Relaxed point defects in CaTeO4 (Pbcn)

Each is one defect in a periodic cell, named by the atoms that it adds and removes. Nearby atoms may have rearranged, and its site needn't be the most stable one. Unless it was free, the lattice is the bulk crystal's, which may come from another functional.

One Te vacancy (Ca16O64Te15, charge -6), loosely relaxed in r2SCAN+rVV10:
95
Lattice="10.39 0 0 5.195 0 -9.9824 0 12.6547 0" pbc="T T T"
O 6.562 7.029 -9.895
O 6.738 0.533 -9.649
O 11.999 0.572 -9.614
O 11.438 6.874 -9.621
O 11.412 4.112 -9.516
O 6.679 10.445 -9.482
O 11.807 10.483 -9.366
O 6.804 3.663 -9.08
Ca 13.091 8.35 -8.841
Te 7.784 11.722 -8.766
Ca 10.391 2.172 -8.734
Ca 5.197 2.287 -8.736
Te 10.39 5.421 -8.734
Te 12.997 11.723 -8.703
Ca 7.688 8.35 -8.629
O 13.976 3.658 -8.391
O 8.972 10.481 -8.102
O 9.367 4.111 -7.953
O 14.1 10.444 -7.988
O 8.784 0.571 -7.857
O 14.046 0.533 -7.822
O 9.34 6.875 -7.85
O 14.217 7.027 -7.576
O 11.464 5.794 -7.172
O 6.73 12.003 -7.14
O 11.911 12.119 -7.114
Ca 7.319 4.193 -6.965
O 6.372 6.111 -7.036
O 11.489 8.536 -6.968
O 11.741 2.179 -6.868
O 6.215 8.721 -6.931
O 6.411 2.002 -6.722
Ca 13.163 4.299 -6.543
Te 5.145 7.269 -6.331
Ca 10.403 10.466 -6.281
Te 7.73 0.85 -6.217
Te 12.971 0.976 -6.244
Te 10.389 7.227 -6.24
Ca 5.129 10.483 -6.139
O 8.888 2.108 -5.575
O 9.225 8.543 -5.613
O 3.702 2.234 -5.52
O 9.323 5.809 -5.371
O 4.155 8.573 -5.355
O 8.803 11.998 -5.388
O 4.108 5.762 -5.277
O 3.643 12.15 -5.344
O 11.491 6.902 -4.701
O 6.71 0.438 -4.58
O 11.917 0.594 -4.623
O 6.316 4.147 -4.53
O 11.453 4.15 -4.525
O 6.171 6.958 -4.533
O 6.615 10.381 -4.36
O 11.846 10.52 -4.434
Te 5.224 5.432 -3.757
Ca 5.246 2.248 -3.74
Ca 10.339 2.248 -3.746
Te 10.362 5.433 -3.731
Ca 7.791 8.343 -3.744
Ca 2.597 8.433 -3.743
Te 7.793 11.646 -3.743
Te 2.598 11.795 -3.744
O 8.969 10.379 -3.128
O 3.74 10.519 -3.055
O 4.134 4.149 -2.962
O 9.27 4.148 -2.958
O 9.413 6.959 -2.955
O 8.877 0.438 -2.908
O 3.671 0.593 -2.865
O 4.094 6.9 -2.787
O 11.477 5.764 -2.21
O 6.261 5.809 -2.116
O 11.429 8.575 -2.134
O 6.783 11.999 -2.099
O 1.553 12.151 -2.144
O 1.496 2.234 -1.969
O 6.699 2.109 -1.913
O 6.359 8.544 -1.875
Te 7.858 0.85 -1.272
Ca 10.455 10.485 -1.35
Te 2.618 0.977 -1.245
Te 5.195 7.229 -1.249
Te 10.439 7.271 -1.158
Ca 5.183 10.467 -1.208
Ca 2.423 4.299 -0.946
O 9.179 2.002 -0.77
O 3.847 2.178 -0.62
O 9.368 8.722 -0.558
Ca 8.267 4.192 -0.52
O 9.212 6.112 -0.452
O 4.096 8.538 -0.519
O 3.675 12.118 -0.374
O 4.122 5.795 -0.315
O 8.855 12.003 -0.348

One Te vacancy (Ca16O64Te15, charge -5, atomic moments summing to 0.8 μB), loosely relaxed in r2SCAN+rVV10:
95
Lattice="10.39 0 0 5.195 0 -9.9824 0 12.6547 0" pbc="T T T"
O 6.594 6.974 -9.921
O 6.735 0.54 -9.641
O 11.982 0.562 -9.614
O 11.454 6.845 -9.607
O 6.683 10.451 -9.49
O 11.486 4.087 -9.432
O 11.803 10.476 -9.353
O 6.657 3.793 -9.015
Ca 13.1 8.34 -8.824
Te 7.789 11.721 -8.767
Ca 10.392 2.146 -8.735
Ca 5.197 2.205 -8.736
Te 10.391 5.394 -8.735
Te 12.992 11.721 -8.703
Ca 7.681 8.341 -8.646
O 14.126 3.79 -8.457
O 8.977 10.476 -8.115
O 9.296 4.085 -8.04
O 14.097 10.45 -7.98
O 8.801 0.562 -7.858
O 9.325 6.844 -7.863
O 14.048 0.54 -7.83
O 14.183 6.971 -7.548
O 11.427 5.755 -7.153
O 6.74 12.009 -7.14
O 11.914 12.142 -7.109
O 6.347 6.076 -7.024
O 11.476 8.515 -6.98
O 6.187 8.696 -6.961
O 11.828 2.229 -6.936
O 6.471 2.026 -6.765
Ca 7.385 4.228 -6.78
Ca 13.171 4.346 -6.531
Te 10.365 7.219 -6.251
Te 5.131 7.253 -6.325
Ca 10.408 10.457 -6.294
Te 7.754 0.847 -6.219
Te 12.986 0.986 -6.246
Ca 5.133 10.474 -6.143
O 8.913 2.114 -5.584
O 3.739 2.256 -5.566
O 9.201 8.533 -5.631
O 9.297 5.791 -5.383
O 4.151 8.562 -5.355
O 8.817 12.002 -5.382
O 3.655 12.17 -5.337
O 4.102 5.749 -5.249
O 11.468 6.894 -4.713
O 6.721 0.454 -4.591
O 11.929 0.628 -4.63
O 6.325 4.146 -4.517
O 11.443 4.142 -4.543
O 6.174 6.944 -4.528
O 6.619 10.386 -4.366
O 11.849 10.534 -4.441
Ca 5.246 2.243 -3.749
Ca 10.339 2.243 -3.737
Te 5.227 5.43 -3.738
Te 10.356 5.43 -3.748
Ca 7.791 8.345 -3.744
Ca 2.596 8.425 -3.744
Te 7.793 11.651 -3.744
Te 2.598 11.806 -3.744
O 8.966 10.384 -3.122
O 9.259 4.146 -2.971
O 9.409 6.945 -2.959
O 3.736 10.534 -3.046
O 8.868 0.453 -2.899
O 3.657 0.628 -2.859
O 4.141 4.141 -2.943
O 4.116 6.894 -2.774
O 11.481 5.75 -2.236
O 1.54 12.17 -2.152
O 6.289 5.79 -2.105
O 11.433 8.563 -2.133
O 6.769 12.002 -2.106
O 6.675 2.114 -1.903
O 1.458 2.257 -1.923
O 6.383 8.534 -1.857
Te 7.835 0.846 -1.271
Ca 10.451 10.475 -1.346
Te 2.6 0.985 -1.244
Te 5.22 7.22 -1.237
Te 10.452 7.255 -1.162
Ca 5.179 10.458 -1.194
Ca 2.417 4.346 -0.962
O 9.119 2.025 -0.725
Ca 8.205 4.227 -0.706
O 3.759 2.228 -0.553
O 9.236 6.079 -0.461
O 4.11 8.515 -0.507
O 9.397 8.698 -0.526
O 3.671 12.141 -0.379
O 4.159 5.756 -0.335
O 8.847 12.009 -0.348

O in place of one Ca atom (Ca15O65Te16, charge -4), loosely relaxed in r2SCAN+rVV10:
96
Lattice="10.39 0 0 5.195 0 -9.9824 0 12.6547 0" pbc="T T T"
O 6.214 4.198 -9.871
O 6.657 0.45 -9.69
O 11.947 0.521 -9.56
O 11.484 6.838 -9.638
O 6.311 6.908 -9.627
O 6.771 10.327 -9.64
O 11.432 4.058 -9.472
O 11.867 10.413 -9.389
Te 7.73 11.671 -8.782
Ca 10.298 2.082 -8.729
Te 5.199 5.089 -8.676
Te 10.411 5.396 -8.737
Ca 7.787 8.436 -8.748
Ca 13.06 8.413 -8.742
Te 13.006 11.702 -8.692
O 13.923 4.354 -8.373
O 8.983 10.436 -8.151
O 9.265 4.171 -8.012
O 14.115 10.388 -8.002
O 8.722 0.528 -7.884
O 9.387 6.906 -7.863
O 14.038 0.483 -7.793
O 4.193 6.878 -7.824
O 7.001 2.859 -7.692
O 5.687 3.456 -7.376
O 6.611 11.77 -7.3
O 6.405 5.925 -7.197
O 11.489 5.781 -7.14
O 11.887 12.054 -7.11
O 11.809 2.165 -6.907
O 6.388 8.598 -6.868
O 11.555 8.562 -6.935
Te 7.523 1.078 -6.335
Ca 13.034 4.127 -6.268
Te 5.267 7.241 -6.302
Te 10.438 7.266 -6.255
Te 12.973 0.883 -6.246
Ca 7.798 4.306 -6.196
Ca 5.174 10.496 -6.16
Ca 10.261 10.592 -6.21
O 8.822 2.254 -5.607
O 9.267 8.527 -5.58
O 3.684 2.145 -5.467
O 4.1 8.446 -5.509
O 4.253 5.692 -5.407
O 9.372 5.825 -5.351
O 8.663 12.151 -5.376
O 3.611 12.056 -5.327
O 11.873 0.506 -4.659
O 6.329 6.836 -4.651
O 11.499 6.899 -4.667
O 11.518 4.147 -4.46
O 6.521 0.449 -4.373
O 6.402 4.053 -4.363
O 11.826 10.411 -4.435
O 6.587 10.373 -4.322
Ca 10.289 2.134 -3.793
Te 5.268 5.379 -3.777
Te 10.414 5.443 -3.731
Ca 2.618 8.451 -3.713
Ca 7.84 8.481 -3.725
Te 2.554 11.712 -3.739
Te 7.699 11.754 -3.749
Ca 5.152 2.094 -3.589
O 8.936 10.486 -3.151
O 4.065 4.147 -3.117
O 9.25 4.172 -3.064
O 3.707 10.435 -3.048
O 8.812 0.53 -2.852
O 4.198 6.855 -2.893
O 9.391 6.901 -2.854
O 3.601 0.499 -2.843
O 11.531 5.802 -2.204
O 1.474 12.067 -2.178
O 1.486 2.163 -2.077
O 6.293 5.722 -2.135
O 1.132 8.51 -1.967
O 6.786 11.996 -2
O 6.381 8.483 -1.907
O 6.596 2.137 -1.804
Ca 2.611 4.143 -1.344
Te 5.232 7.19 -1.27
Ca 10.363 10.491 -1.298
Te 2.519 0.888 -1.233
Te 7.816 0.871 -1.202
Te 10.443 7.222 -1.172
Ca 5.178 10.494 -1.196
Ca 7.946 4.121 -1.03
O 9.003 2.133 -0.649
O 3.716 2.17 -0.625
O 4.07 8.463 -0.613
O 9.257 8.541 -0.602
O 4.156 5.754 -0.371
O 9.358 5.843 -0.356
O 3.651 12.101 -0.391
O 8.86 12.028 -0.311

O in place of one Ca atom (Ca15O65Te16, charge -3, atomic moments summing to 0.8 μB), loosely relaxed in r2SCAN+rVV10:
96
Lattice="10.39 0 0 5.195 0 -9.9824 0 12.6547 0" pbc="T T T"
O 6.714 0.42 -9.676
O 6.183 7.014 -9.66
O 6.786 10.307 -9.654
O 11.977 0.565 -9.563
O 11.444 6.852 -9.62
O 6.345 4.322 -9.542
O 11.485 4.081 -9.442
O 11.87 10.473 -9.385
Te 5.139 5.434 -8.793
Ca 12.987 8.496 -8.795
Te 7.789 11.626 -8.811
Ca 10.329 2.076 -8.732
Te 10.39 5.383 -8.749
Ca 7.792 8.437 -8.739
Te 13.032 11.748 -8.698
O 14.15 4.383 -8.258
O 9.033 10.366 -8.213
O 9.233 4.129 -8.071
O 14.148 10.42 -8.041
O 8.851 0.419 -7.889
O 9.343 6.866 -7.868
O 4.156 7.007 -7.866
O 14.055 0.521 -7.785
O 6.811 2.515 -7.674
O 6.71 11.706 -7.292
O 6.252 5.852 -7.192
O 11.452 5.752 -7.144
O 11.915 12.065 -7.112
O 11.819 2.176 -6.919
O 5.868 3.139 -6.9
O 11.541 8.521 -6.946
O 6.383 8.556 -6.857
Te 7.711 0.906 -6.296
Ca 13.036 4.127 -6.283
Ca 7.772 4.21 -6.274
Te 10.407 7.237 -6.269
Te 5.214 7.257 -6.267
Ca 10.318 10.544 -6.267
Te 12.971 0.895 -6.242
Ca 5.182 10.511 -6.179
O 8.898 2.21 -5.614
O 9.242 8.504 -5.601
O 4.061 8.496 -5.533
O 3.639 2.167 -5.425
O 4.195 5.736 -5.391
O 9.356 5.775 -5.378
O 3.624 12.073 -5.333
O 8.742 12.08 -5.33
O 11.875 0.505 -4.657
O 11.472 6.886 -4.673
O 6.281 6.865 -4.646
O 11.834 10.422 -4.451
O 6.576 0.439 -4.398
O 11.551 4.138 -4.432
O 6.426 4.122 -4.321
O 6.575 10.382 -4.305
Ca 10.331 2.119 -3.75
Te 5.234 5.4 -3.76
Te 10.407 5.42 -3.763
Ca 5.174 2.113 -3.664
Ca 2.605 8.47 -3.743
Ca 7.797 8.484 -3.746
Te 2.566 11.719 -3.746
Te 7.706 11.731 -3.702
O 4.047 4.151 -3.101
O 9.258 4.156 -3.071
O 3.714 10.436 -3.062
O 8.926 10.454 -3.113
O 3.613 0.518 -2.856
O 4.174 6.873 -2.89
O 9.349 6.904 -2.929
O 8.833 0.512 -2.849
O 11.466 5.82 -2.178
O 1.494 12.075 -2.182
O 6.264 5.754 -2.122
O 1.478 2.164 -2.016
O 1.107 8.559 -2.014
O 6.785 12.016 -1.99
O 6.364 8.491 -1.887
O 6.604 2.147 -1.849
Ca 2.554 4.137 -1.289
Te 5.204 7.203 -1.257
Te 10.368 7.298 -1.293
Ca 10.37 10.546 -1.281
Te 2.551 0.88 -1.232
Te 7.828 0.901 -1.21
Ca 7.865 4.12 -1.158
Ca 5.187 10.488 -1.215
O 8.999 2.189 -0.679
O 9.183 8.581 -0.687
O 3.711 2.179 -0.595
O 4.029 8.466 -0.619
O 9.3 5.88 -0.451
O 4.137 5.743 -0.38
O 3.688 12.087 -0.419
O 8.878 12.078 -0.317

Te in place of one O atom (Ca16O63Te17, charge +6), loosely relaxed in r2SCAN+rVV10:
96
Lattice="10.39 0 0 5.195 0 -9.9824 0 12.6547 0" pbc="T T T"
O 11.869 0.566 -9.736
O 11.52 6.864 -9.68
O 6.683 0.503 -9.622
O 6.235 7.068 -9.604
O 11.821 10.501 -9.527
O 11.575 4.119 -9.238
O 6.545 10.405 -9.233
Ca 10.448 2.068 -8.853
O 6.785 4.485 -8.892
Ca 5.081 2.085 -8.842
Te 10.461 5.491 -8.758
Ca 7.94 8.502 -8.825
Ca 12.908 8.573 -8.786
Te 7.759 11.717 -8.774
Te 12.951 11.77 -8.829
Te 5.257 5.665 -8.685
O 9.266 4.012 -8.154
O 14.142 10.516 -8.19
O 4.294 4.245 -8.029
O 8.885 10.491 -8.002
O 8.895 0.58 -7.949
O 13.979 0.574 -7.909
O 9.252 6.744 -7.867
O 14.404 6.961 -7.786
O 6.857 2.382 -7.302
O 11.895 12.079 -7.212
O 6.718 12.299 -7.169
O 11.402 5.788 -7.119
O 6.301 6.367 -7.11
Te 7.738 4.118 -7.039
O 11.415 8.507 -6.97
O 11.696 2.149 -6.894
Te 7.882 0.967 -6.4
Ca 12.892 4.12 -6.388
Te 12.901 0.882 -6.299
Ca 5.127 10.824 -6.344
Te 10.298 7.244 -6.229
Ca 10.367 10.518 -6.235
Te 4.905 7.139 -6.076
O 8.842 2.545 -5.859
O 3.675 2.199 -5.7
O 9.032 8.481 -5.705
O 4.256 8.774 -5.682
O 3.606 12.159 -5.352
O 8.957 12.361 -5.398
O 9.342 5.714 -5.341
O 3.887 5.785 -5.267
O 6.824 0.916 -4.786
O 11.863 0.497 -4.687
O 6.092 4.152 -4.637
O 6.062 6.913 -4.575
O 11.398 6.983 -4.641
O 6.718 10.689 -4.608
O 11.814 10.415 -4.455
O 11.625 4.211 -4.393
Ca 7.778 3.002 -3.864
Ca 4.877 2.053 -3.788
Te 2.518 11.718 -3.76
Te 7.85 11.911 -3.823
Ca 10.737 2.185 -3.717
Te 5.079 5.369 -3.668
Te 10.452 5.474 -3.743
Ca 2.56 8.522 -3.668
Ca 7.827 8.583 -3.723
O 3.727 10.483 -3.121
O 8.988 10.648 -3.147
O 8.803 0.849 -2.963
O 3.98 4.063 -3.024
O 9.371 4.161 -2.953
O 3.534 0.546 -2.86
O 9.333 6.889 -2.87
O 4.07 6.831 -2.808
O 6.721 12.275 -2.289
O 6.246 5.712 -2.172
O 1.444 12.13 -2.163
O 1.108 5.872 -2.126
O 6.64 2.349 -2.016
O 6.348 8.513 -1.993
O 1.15 8.643 -1.897
O 1.365 2.24 -1.74
Ca 5.215 10.57 -1.367
Te 7.752 1.016 -1.284
Te 5.223 7.255 -1.284
Te 10.402 7.336 -1.305
Te 2.537 0.889 -1.234
Ca 2.608 4.193 -1.215
Ca 10.333 10.568 -1.172
Ca 7.827 4.357 -0.981
O 3.725 2.153 -0.599
O 8.825 2.323 -0.55
O 4.091 8.532 -0.61
O 9.16 8.513 -0.643
O 8.826 12.231 -0.452
O 4.197 5.744 -0.357
O 3.578 12.034 -0.401
O 9.496 5.763 -0.339

Te in place of one O atom (Ca16O63Te17, charge +5, atomic moments summing to 0.8 μB), loosely relaxed in r2SCAN+rVV10:
96
Lattice="10.39 0 0 5.195 0 -9.9824 0 12.6547 0" pbc="T T T"
O 11.884 0.607 -9.725
O 11.517 6.85 -9.669
O 6.699 0.506 -9.611
O 6.275 6.95 -9.578
O 11.821 10.53 -9.494
O 11.488 4.104 -9.316
O 6.558 10.399 -9.285
Ca 5.097 2.108 -8.891
O 6.652 4.297 -8.919
Ca 7.925 8.486 -8.89
Ca 10.429 2.077 -8.796
Te 10.426 5.486 -8.77
Ca 12.927 8.569 -8.783
Te 7.76 11.7 -8.776
Te 12.963 11.799 -8.813
Te 5.176 5.602 -8.665
O 9.181 4.044 -8.218
O 14.142 10.538 -8.162
O 14.509 4.199 -8.129
O 8.896 10.456 -8.048
O 8.889 0.539 -7.943
O 14.002 0.604 -7.899
O 9.244 6.767 -7.864
O 4.085 6.988 -7.83
O 6.821 2.316 -7.258
O 11.894 12.139 -7.211
O 6.727 12.229 -7.158
Te 7.623 4.129 -7.099
O 11.373 5.748 -7.126
O 6.267 5.989 -7.102
O 11.424 8.487 -6.978
O 11.765 2.231 -6.914
Te 7.882 0.921 -6.378
Te 12.921 0.936 -6.294
Ca 12.969 4.208 -6.284
Ca 10.388 10.509 -6.285
Ca 5.089 10.797 -6.273
Te 10.303 7.233 -6.227
Te 5.098 7.39 -6.132
O 8.906 2.399 -5.817
O 3.7 2.222 -5.65
O 9.068 8.492 -5.68
O 4.03 8.8 -5.588
O 4.042 5.963 -5.351
O 3.583 12.175 -5.353
O 8.917 12.256 -5.397
O 9.33 5.73 -5.325
O 6.799 0.848 -4.767
O 11.855 0.538 -4.698
O 6.117 4.176 -4.641
O 11.417 6.956 -4.647
O 6.191 6.968 -4.545
O 6.67 10.634 -4.539
O 11.605 4.192 -4.372
O 11.772 10.449 -4.44
Ca 7.787 2.996 -3.919
Te 5.114 5.475 -3.758
Te 2.496 11.745 -3.764
Te 7.819 11.876 -3.811
Ca 4.873 2.132 -3.721
Ca 10.709 2.177 -3.675
Te 10.443 5.474 -3.737
Ca 2.56 8.527 -3.699
Ca 7.86 8.559 -3.69
O 3.96 4.19 -3.122
O 3.695 10.517 -3.1
O 8.954 10.627 -3.1
O 8.794 0.812 -2.968
O 9.345 4.168 -2.956
O 3.513 0.579 -2.873
O 4.114 6.918 -2.833
O 9.369 6.901 -2.847
O 6.708 12.266 -2.263
O 6.234 5.726 -2.179
O 1.426 12.163 -2.164
O 1.12 5.841 -2.125
O 6.653 2.349 -2.047
O 6.41 8.528 -1.934
O 1.207 8.604 -1.844
O 1.372 2.257 -1.706
Ca 5.221 10.564 -1.358
Te 7.75 1.015 -1.295
Te 5.247 7.265 -1.292
Te 10.443 7.302 -1.265
Te 2.546 0.896 -1.226
Ca 2.647 4.206 -1.245
Ca 10.339 10.552 -1.19
Ca 7.802 4.353 -0.992
O 3.762 2.152 -0.623
O 8.847 2.322 -0.607
O 9.219 8.504 -0.608
O 4.134 8.558 -0.608
O 4.164 5.796 -0.365
O 9.484 5.752 -0.363
O 3.579 12.037 -0.41
O 8.83 12.233 -0.445
